Relaxed structures: Pnma Sr3GeO(010) on I41/a CaWO4(001)

1 cell of Sr3GeO(010) on 2 of CaWO4(001), with [100] along [110]; the film is strained by +3.8% and +3.6% in the plane and −1.8% along its normal. The learned potential PET-MAD placed the film on the substrate, for up to three pairs of terminations. DFT then relaxed up to 6 Å on each side of the interface, with the rest of the substrate held and the rest of the film rigid, and the same atoms of each slab alone.

The interface (14 Ca, 10 Ge, 66 O, 30 Sr and 14 W atoms), relaxed in r2SCAN+rVV10:
134
Lattice="5.2217 5.2217 0 -5.2217 5.2217 0 0 0 60.48" pbc="T T F"
O -0.893 1.166 7.858
O 0.888 4.069 7.858
O -0.893 6.388 7.858
O 0.888 9.291 7.858
W -0.005 0.004 8.843
W -0.005 5.226 8.843
Ca 2.607 2.612 8.867
Ca 2.607 7.833 8.867
O -1.293 4.314 9.742
O 3.929 4.314 9.742
O -3.935 6.133 9.745
O 1.287 6.133 9.745
O -1.254 1.751 10.656
O 1.252 3.473 10.659
O -1.254 6.973 10.656
O 1.252 8.695 10.659
W -0.001 2.611 11.605
Ca -2.612 5.222 11.597
Ca 2.609 5.222 11.597
W -0.001 7.832 11.605
O 0.816 1.363 12.584
O -0.818 3.86 12.585
O 0.816 6.584 12.584
O -0.818 9.082 12.585
O -3.429 3.871 13.47
O 1.793 3.87 13.47
O -1.793 6.573 13.47
O 3.429 6.573 13.47
Ca 0 0 14.447
W -2.611 2.611 14.447
W 2.611 2.611 14.447
Ca 0 5.222 14.447
O 1.351 1.793 15.425
O -1.351 3.429 15.425
O 1.351 7.014 15.425
O -1.351 8.651 15.425
O -3.871 4.404 16.284
O 1.351 4.404 16.284
O -1.351 6.04 16.284
O 3.87 6.04 16.284
Ca 0 2.611 17.262
W -2.611 5.222 17.262
W 2.611 5.222 17.262
Ca 0 7.833 17.262
O -1.793 3.962 18.24
O 3.429 3.962 18.24
O -3.429 6.481 18.24
O 1.793 6.481 18.24
O -0.818 1.26 19.099
O 0.818 3.962 19.099
O -0.818 6.481 19.099
O 0.818 9.184 19.099
W 0 0 20.077
Ca -2.611 2.611 20.077
Ca 2.611 2.611 20.077
W 0 5.222 20.077
O -1.26 4.404 21.055
O 3.962 4.403 21.055
O -3.962 6.04 21.055
O 1.26 6.04 21.055
O -1.255 1.766 21.89
O 1.25 3.437 21.95
O -1.254 6.991 21.92
O 1.278 8.667 21.947
W -0.016 2.585 22.885
Ca -2.594 5.229 22.901
Ca 2.589 5.195 22.875
W 0.004 7.828 22.883
O 0.883 1.375 23.865
O -0.862 3.817 23.887
O 0.89 6.643 23.9
O -0.831 9.083 23.862
O 3.501 6.467 24.611
O -1.722 6.587 24.741
O 1.777 3.933 24.905
O -3.382 3.994 24.899
Ca 0.019 0.033 25.545
W 2.684 7.757 25.586
W -2.514 7.863 25.732
Ca -0.065 5.24 25.75
O -1.237 3.077 26.647
O 1.531 6.934 26.64
O -1.243 8.686 26.689
O 1.546 1.77 26.798
O -0.739 5.55 27.857
Sr 0.129 7.545 28.649
Sr -2.865 5.716 28.849
Sr -0.153 3.544 28.957
Ge -2.905 3.042 30.719
Sr 3.987 5.498 30.71
Ge 2.29 2.872 30.806
Sr -0.279 7.854 32.749
Sr -3.125 5.586 32.77
O 4.566 5.387 33.052
Sr -0.791 2.867 33.255
O -0.598 5.407 33.299
Sr 1.927 5.091 33.396
Ge 1.847 2.693 35.576
Sr 4.958 5.157 35.577
Sr -0.926 5.78 35.578
Ge 1.852 7.912 35.577
Sr 1.963 5.144 37.743
Sr -0.917 2.802 37.757
O -0.646 5.414 38.05
O 4.58 5.413 38.051
Sr -0.374 8.022 38.345
Sr -3.255 5.685 38.359
Ge 2.085 2.913 40.524
Sr -0.366 5.049 40.523
Sr 4.198 5.671 40.525
Ge 2.08 8.129 40.522
Sr -3.254 5.683 42.689
Sr -0.373 8.022 42.704
O -0.644 5.414 42.996
O 4.579 5.412 42.996
Sr -0.914 2.803 43.293
Sr 1.963 5.145 43.305
Ge 1.847 2.693 45.469
Sr 4.958 5.157 45.47
Sr -0.926 5.78 45.471
Ge 1.852 7.912 45.469
Sr -0.973 2.836 47.599
Sr 1.954 5.073 47.6
O -0.56 5.371 47.914
O 4.544 5.51 47.974
Sr -3.2 5.766 48.326
Sr -0.263 7.983 48.303
Ge -3.065 3.101 50.335
Ge 2.424 2.957 50.394
Sr 3.976 5.766 50.391
Sr -0.159 4.664 50.651
Sr -3.015 5.737 52.38
Sr -0.135 7.842 52.416
O -0.826 5.772 52.565

The strained slab of Pnma Sr3GeO(010) alone (10 Ge, 10 O and 30 Sr atoms), relaxed in r2SCAN+rVV10:
50
Lattice="5.2217 5.2217 0 -5.2217 5.2217 0 0 0 38.4" pbc="T T F"
O -0.843 5.725 7.138
Sr -0.15 7.795 7.317
Sr -3.031 5.724 7.365
Sr -0.171 4.656 9.081
Ge 2.398 2.898 9.393
Sr 3.982 5.737 9.363
Ge 2.113 8.303 9.403
Sr -3.223 5.698 11.422
Sr -0.302 7.928 11.445
O -0.583 5.336 11.816
O 4.524 5.47 11.752
Sr -0.969 2.806 12.133
Sr 1.946 5.048 12.138
Ge 1.838 2.659 14.251
Sr 4.949 5.123 14.252
Sr -0.935 5.745 14.253
Ge 1.843 7.877 14.252
Sr -0.926 2.767 16.432
Sr 1.954 5.11 16.418
O -0.655 5.379 16.725
O 4.571 5.379 16.725
Sr -3.264 5.65 17.034
Sr -0.383 7.987 17.02
Ge 2.076 2.879 19.198
Sr -0.375 5.015 19.198
Sr 4.189 5.637 19.2
Ge 2.071 8.095 19.197
Sr -3.263 5.649 21.364
Sr -0.382 7.987 21.378
O -0.653 5.38 21.67
O 4.57 5.378 21.671
Sr -0.923 2.769 21.968
Sr 1.954 5.111 21.98
Ge 1.838 2.659 24.144
Sr 4.949 5.123 24.144
Sr -0.935 5.745 24.146
Ge 1.843 7.877 24.144
Sr -0.982 2.802 26.274
Sr 1.945 5.039 26.275
O -0.569 5.337 26.589
O 4.535 5.476 26.649
Sr -3.209 5.732 27.001
Sr -0.272 7.948 26.977
Ge 2.147 8.288 29.01
Ge 2.414 2.922 29.068
Sr 3.967 5.732 29.066
Sr -0.168 4.63 29.326
Sr -3.024 5.703 31.055
Sr -0.144 7.807 31.091
O -0.835 5.738 31.24
